Relaxed surfaces of Nb6PtCu (Pm-3)

Miller indices refer to the conventional cell with roughly a = 5.2 Å. A slab's termination, or an adsorbate's site, needn't be the most stable one. Unless it was free, the lattice is the bulk crystal's, which may come from another functional.

A (100) slab (2 Cu, 12 Nb and 2 Pt atoms), relaxed in r2SCAN with the first 8 atoms held:
16
Lattice="5.1404 0 0 0 5.1404 0 0 0 23.7715" pbc="T T F"
Nb 1.253 0 6.285
Nb 3.888 0 6.285
Cu 2.57 2.57 6.316
Nb 0 2.57 7.261
Pt 0 0 8.71
Nb 2.57 1.281 8.71
Nb 2.57 3.859 8.71
Nb 0 2.57 9.991
Cu 2.57 2.57 11.25
Nb 1.29 0 11.292
Nb 3.85 0 11.292
Nb 0 2.57 12.568
Nb 2.57 1.331 13.751
Nb 2.57 3.81 13.751
Pt 0 0 13.957
Nb 0 2.57 15.011

A (100) slab (2 Cu, 12 Nb and 2 Pt atoms), relaxed in r2SCAN with the first 8 atoms held:
16
Lattice="5.1404 0 0 0 5.1404 0 0 0 23.7715" pbc="T T F"
Nb 0 2.57 6.258
Pt 0 0 7.318
Nb 2.57 1.331 7.515
Nb 2.57 3.809 7.515
Nb 0 2.57 8.702
Nb 1.281 0 9.991
Nb 3.859 0 9.991
Cu 2.57 2.57 9.991
Nb 0 2.57 11.334
Pt 0 0 12.527
Nb 2.57 1.279 12.541
Nb 2.57 3.861 12.541
Nb 0 2.57 14.026
Cu 2.57 2.57 14.944
Nb 1.253 0 14.967
Nb 3.888 0 14.967

A (100) slab with H added as an adsorbate (4 Cu, 1 H, 24 Nb and 4 Pt atoms), relaxed in r2SCAN with the first 16 atoms held:
33
Lattice="5.1404 5.1404 0 -5.1404 5.1404 0 0 0 23.7715" pbc="T T F"
Nb 0 2.57 6.258
Nb 0 7.711 6.258
Pt 0 0 7.318
Pt 0 5.14 7.318
Nb -2.57 3.809 7.515
Nb 2.57 3.809 7.515
Nb -2.57 6.471 7.515
Nb 2.57 6.471 7.515
Nb 0 2.57 8.702
Nb 0 7.711 8.702
Cu -2.57 2.57 9.991
Cu 2.57 2.57 9.991
Nb -3.859 5.14 9.991
Nb -1.281 5.14 9.991
Nb 1.281 5.14 9.991
Nb 3.859 5.14 9.991
Nb 0.001 2.572 11.347
Nb 0.001 7.712 11.327
Pt 0.002 0.012 12.542
Nb -2.553 3.856 12.53
Nb 2.556 3.856 12.529
Pt 0.002 5.145 12.538
Nb -2.573 6.411 12.533
Nb 2.576 6.411 12.534
Nb 0.003 7.74 14.013
Nb 0.002 2.587 14.087
Cu -2.563 7.699 14.927
Cu 2.567 7.699 14.929
Nb -3.843 5.057 14.97
Nb 3.848 5.06 14.969
Nb -1.249 5.172 14.976
Nb 1.254 5.173 14.977
H 0.003 1.312 15.65

A (100) slab with H added as an adsorbate (4 Cu, 1 H, 24 Nb and 4 Pt atoms), relaxed in r2SCAN with the first 16 atoms held:
33
Lattice="5.1404 5.1404 0 -5.1404 5.1404 0 0 0 23.7715" pbc="T T F"
Nb 0 2.57 6.258
Nb 0 7.711 6.258
Pt 0 0 7.318
Pt 0 5.14 7.318
Nb -2.57 3.809 7.515
Nb 2.57 3.809 7.515
Nb -2.57 6.471 7.515
Nb 2.57 6.471 7.515
Nb 0 2.57 8.702
Nb 0 7.711 8.702
Cu -2.57 2.57 9.991
Cu 2.57 2.57 9.991
Nb -3.859 5.14 9.991
Nb -1.281 5.14 9.991
Nb 1.281 5.14 9.991
Nb 3.859 5.14 9.991
Nb 0 2.567 11.337
Nb 0 7.707 11.337
Nb 2.57 3.861 12.547
Pt 0.006 5.139 12.519
Pt 5.135 5.139 12.519
Nb -2.57 6.42 12.523
Nb -2.57 3.862 12.556
Nb 2.57 6.419 12.599
Nb 0.004 2.573 14.005
Nb -0.004 7.713 14.005
Nb -3.882 5.098 14.948
Nb -1.259 5.098 14.948
Cu -2.57 7.684 14.928
Nb 1.256 5.118 14.978
Nb 3.884 5.118 14.978
Cu 2.57 7.706 15.02
H -2.57 4.068 16.118

A (100) slab with H added as an adsorbate (4 Cu, 1 H, 24 Nb and 4 Pt atoms), relaxed in r2SCAN with the first 16 atoms held:
33
Lattice="5.1404 5.1404 0 -5.1404 5.1404 0 0 0 23.7715" pbc="T T F"
Cu -2.57 2.57 6.316
Cu 2.57 2.57 6.316
Nb -3.888 5.14 6.285
Nb -1.253 5.14 6.285
Nb 1.253 5.14 6.285
Nb 3.888 5.14 6.285
Nb 0 2.57 7.261
Nb 0 7.711 7.261
Pt 0 0 8.71
Nb -2.57 3.859 8.71
Nb 2.57 3.859 8.71
Pt 0 5.14 8.71
Nb -2.57 6.421 8.71
Nb 2.57 6.421 8.71
Nb 0 2.57 9.991
Nb 0 7.711 9.991
Cu -2.57 2.57 11.249
Cu 2.57 2.57 11.249
Nb -3.852 5.14 11.3
Nb -1.288 5.14 11.294
Nb 1.288 5.14 11.294
Nb 3.852 5.14 11.3
Nb 0 2.547 12.577
Nb 0 7.734 12.577
Nb -2.535 3.797 13.736
Nb 2.535 3.797 13.736
Nb -2.535 6.484 13.736
Nb 2.535 6.484 13.736
Pt 0 0 14.019
Pt 0 5.14 13.963
Nb 0 2.621 15.022
Nb 0 7.66 15.022
H 0 0 15.661
